Relaxed surfaces of NbZr2GaO8 (I-42m)

Miller indices refer to the conventional cell with roughly a = 5.0 Å, c = 10.3 Å. A slab's termination, or an adsorbate's site, needn't be the most stable one. Unless it was free, the lattice is the bulk crystal's, which may come from another functional.

A (001) slab (2 Ga, 2 Nb, 16 O and 4 Zr atoms), relaxed in r2SCAN with the first 8 atoms held:
24
Lattice="4.9983 0 0 0 4.9983 0 0 0 24.5536" pbc="T T F"
Zr 2.499 0 10.966
Zr 0 2.499 10.966
O 4.013 0.985 11.922
O 0.985 4.013 11.922
O 1.345 1.345 12.632
O 3.653 3.653 12.632
Nb 0 0 13.532
Ga 2.499 2.499 13.532
O 1.331 1.331 7.503
O 3.667 3.667 7.503
Ga 0 0 8.151
Nb 2.499 2.499 8.432
O 3.865 1.133 9.104
O 1.133 3.865 9.104
O 1.535 1.535 10.081
O 3.463 3.463 10.081
O 3.681 1.317 14.383
O 1.317 3.681 14.383
O 1.037 1.037 15.211
O 3.961 3.961 15.211
Zr 2.499 0 16.114
Zr 0 2.499 16.114
O 3.655 1.344 17.067
O 1.344 3.655 17.067

A (100) slab (5 Ga, 5 Nb, 40 O and 10 Zr atoms), relaxed in r2SCAN:
60
Lattice="4.9983 0 0 0 10.2637 0 0 0 27.3045" pbc="T T F"
O 3.813 0.951 7.571
O 1.185 9.313 7.571
O 3.917 3.897 7.763
O 1.082 6.367 7.763
Nb 0 0 8.629
Ga 0 5.132 8.605
Zr 2.897 2.5 8.652
Zr 2.102 7.764 8.652
O 1.01 1.619 9.273
O 3.988 8.644 9.273
O 1.202 4.242 9.769
O 3.796 6.022 9.769
O 3.697 0.992 10.113
O 1.302 9.272 10.113
O 3.494 3.467 10.304
O 1.504 6.796 10.304
Ga 2.499 0 11.142
Zr 0.074 2.52 11.141
Nb 2.499 5.132 11.127
Zr 4.924 7.744 11.141
O 1.495 3.541 12.143
O 3.503 6.723 12.143
O 1.314 0.928 12.199
O 3.684 9.335 12.199
O 3.834 4.215 12.531
O 1.164 6.049 12.531
O 4.021 1.59 12.72
O 0.977 8.674 12.72
Nb 0 0 13.652
Zr 2.499 2.626 13.652
Ga 0 5.132 13.652
Zr 2.499 7.638 13.652
O 0.977 1.59 14.585
O 4.021 8.674 14.585
O 1.164 4.215 14.774
O 3.834 6.049 14.774
O 3.684 0.928 15.105
O 1.314 9.335 15.105
O 3.503 3.541 15.161
O 1.495 6.723 15.161
Ga 2.499 0 16.162
Zr 4.924 2.52 16.164
Nb 2.499 5.132 16.177
Zr 0.074 7.744 16.164
O 1.504 3.467 17.001
O 3.494 6.796 17.001
O 1.302 0.992 17.191
O 3.697 9.272 17.191
O 3.796 4.242 17.535
O 1.202 6.022 17.535
O 3.988 1.619 18.031
O 1.01 8.644 18.031
Nb 0 0 18.676
Zr 2.102 2.5 18.653
Ga 0 5.132 18.7
Zr 2.897 7.764 18.653
O 1.082 3.897 19.541
O 3.917 6.367 19.541
O 1.185 0.951 19.734
O 3.813 9.313 19.734

A (112) slab (4 Ga, 4 Nb, 32 O and 8 Zr atoms), relaxed in r2SCAN with the first 20 atoms held:
48
Lattice="6.2312 0 0 0 7.0687 0 0 0 25.702" pbc="T T F"
O 4.338 0 11.089
Nb 2.222 0 11.324
Zr 5.337 1.767 11.324
Ga 2.222 3.534 11.324
Zr 5.337 5.302 11.324
O 2.963 1.902 11.834
O 2.963 5.166 11.834
O 0.555 3.534 12.158
O 0.402 0 12.38
O 5.122 2.141 13.322
O 5.122 4.928 13.322
O 2.757 0 13.385
O 2.333 3.534 14
Ga 0.217 0 14.235
Zr 3.333 1.767 14.235
Nb 0.217 3.534 14.235
Zr 3.333 5.302 14.235
O 0.958 1.632 14.745
O 0.958 5.437 14.745
O 4.782 0 15.068
O 3.019 2.21 7.526
O 3.019 4.859 7.526
O 0.643 0 7.554
O 0.018 3.534 7.833
Zr 1.104 1.764 8.385
Nb 4.037 3.534 8.406
Zr 1.104 5.305 8.385
Ga 4.305 0 8.764
O 5.083 1.595 8.961
O 5.083 5.473 8.961
O 2.574 0 9.288
O 2.226 3.534 9.487
O 0.906 1.384 10.409
O 0.906 5.685 10.409
O 4.676 3.534 10.457
O 4.574 3.534 15.29
O 3.081 1.358 16.247
O 0.676 3.534 16.178
O 3.081 5.711 16.247
Zr 1.338 1.87 17.057
Zr 1.338 5.199 17.057
Nb 4.571 0 17.204
Ga 4.373 3.534 17.184
O 0.571 0 17.318
O 5.332 1.939 17.559
O 5.332 5.129 17.559
O 2.54 3.534 17.853
O 3.414 0 18.512

A (103) slab (8 Ga, 8 Nb, 64 O and 16 Zr atoms), relaxed in r2SCAN with the first 30 atoms held:
96
Lattice="9.423 0 0 2.6513 9.6386 0 0 0 26.2929" pbc="T T F"
O 8.119 1.556 11.718
Nb 6.915 3.282 11.735
O 9.445 6.375 11.718
Nb 8.241 8.101 11.735
O 4.998 2.414 11.752
O 6.324 7.233 11.752
Zr 0.878 2.35 12.441
Zr 2.204 7.17 12.441
O 8.837 3.775 12.507
O 10.163 8.594 12.507
O 2.584 3.451 12.673
O 3.91 8.27 12.673
O 2.55 0.694 13.056
Ga 4.264 1.419 13.146
O 3.875 5.513 13.056
Ga 5.59 6.238 13.146
O 6.692 4.738 13.237
O 8.017 9.558 13.237
O 6.747 2.306 13.62
O 8.072 7.125 13.62
O 9.636 0.963 13.786
O 10.962 5.783 13.786
Zr 7.65 0.488 13.852
Zr 8.976 5.307 13.852
O 4.142 2.649 14.541
O 5.468 7.469 14.541
O 1.021 3.508 14.575
Nb 2.938 4.376 14.558
O 2.347 8.327 14.575
Nb 4.264 9.195 14.558
O 6.799 7.346 7.422
O 6.08 2.187 7.676
O 2.262 0.813 7.88
O 9.851 3.284 7.853
O 6.902 4.829 7.896
O 10.888 8.106 7.856
Ga 5.909 8.901 7.87
O 7.641 9.547 8.095
Zr 7.68 3.071 8.36
O 3.866 6.002 8.392
Zr 8.782 7.828 8.359
Nb 1.362 2.137 8.918
O 8.951 1.327 8.994
O 10.11 6.105 8.957
Nb 2.451 7.015 9.013
Zr 6.006 6.064 9.053
Zr 5.022 1.528 9.265
O 5.035 8.08 9.317
O 3.394 2.758 9.404
O 7.77 7.036 9.855
O 6.68 2.267 10.012
O 9.325 8.978 10.092
O 7.963 4.206 10.237
Ga 8.262 0.298 10.342
Ga 9.565 5.082 10.397
O 1.255 3.586 10.484
O 2.575 8.391 10.461
O 5.435 4.715 10.639
O 1.419 1.11 10.76
O 2.591 5.922 10.797
O 6.97 9.568 10.868
Zr 3.527 4.1 11.006
Zr 5.041 8.979 11.134
Zr 7.491 8.281 15.162
Zr 6.22 3.338 15.305
O 3.494 0.138 15.444
O 7.926 4.465 15.455
O 4.87 4.842 15.573
O 9.259 9.286 15.553
O 7.956 1.723 15.822
O 9.271 6.55 15.789
Ga 9.64 2.516 15.941
Ga 10.994 7.304 15.916
O 2.537 5.763 16.103
O 1.209 0.948 16.224
O 2.638 3.439 16.291
O 4.118 8.105 16.41
O 5.655 2.059 16.879
Zr 3.61 1.868 16.983
O 7.065 7.39 16.975
Nb 8.444 5.413 17.249
Zr 4.997 6.256 17.234
O 9.559 3.745 17.3
O 11.065 8.498 17.309
Nb 7.196 0.494 17.367
O 6.684 5.042 17.796
Zr 3.639 9.294 17.897
Zr 2.098 4.561 17.971
O 2.922 0.441 18.199
O 8.662 0.963 18.392
Ga 6.696 8.618 18.372
O 8.401 9.394 18.362
O 3.692 5.624 18.471
O 9.725 5.854 18.484
O 2.922 2.93 18.609
O 5.091 7.778 18.8
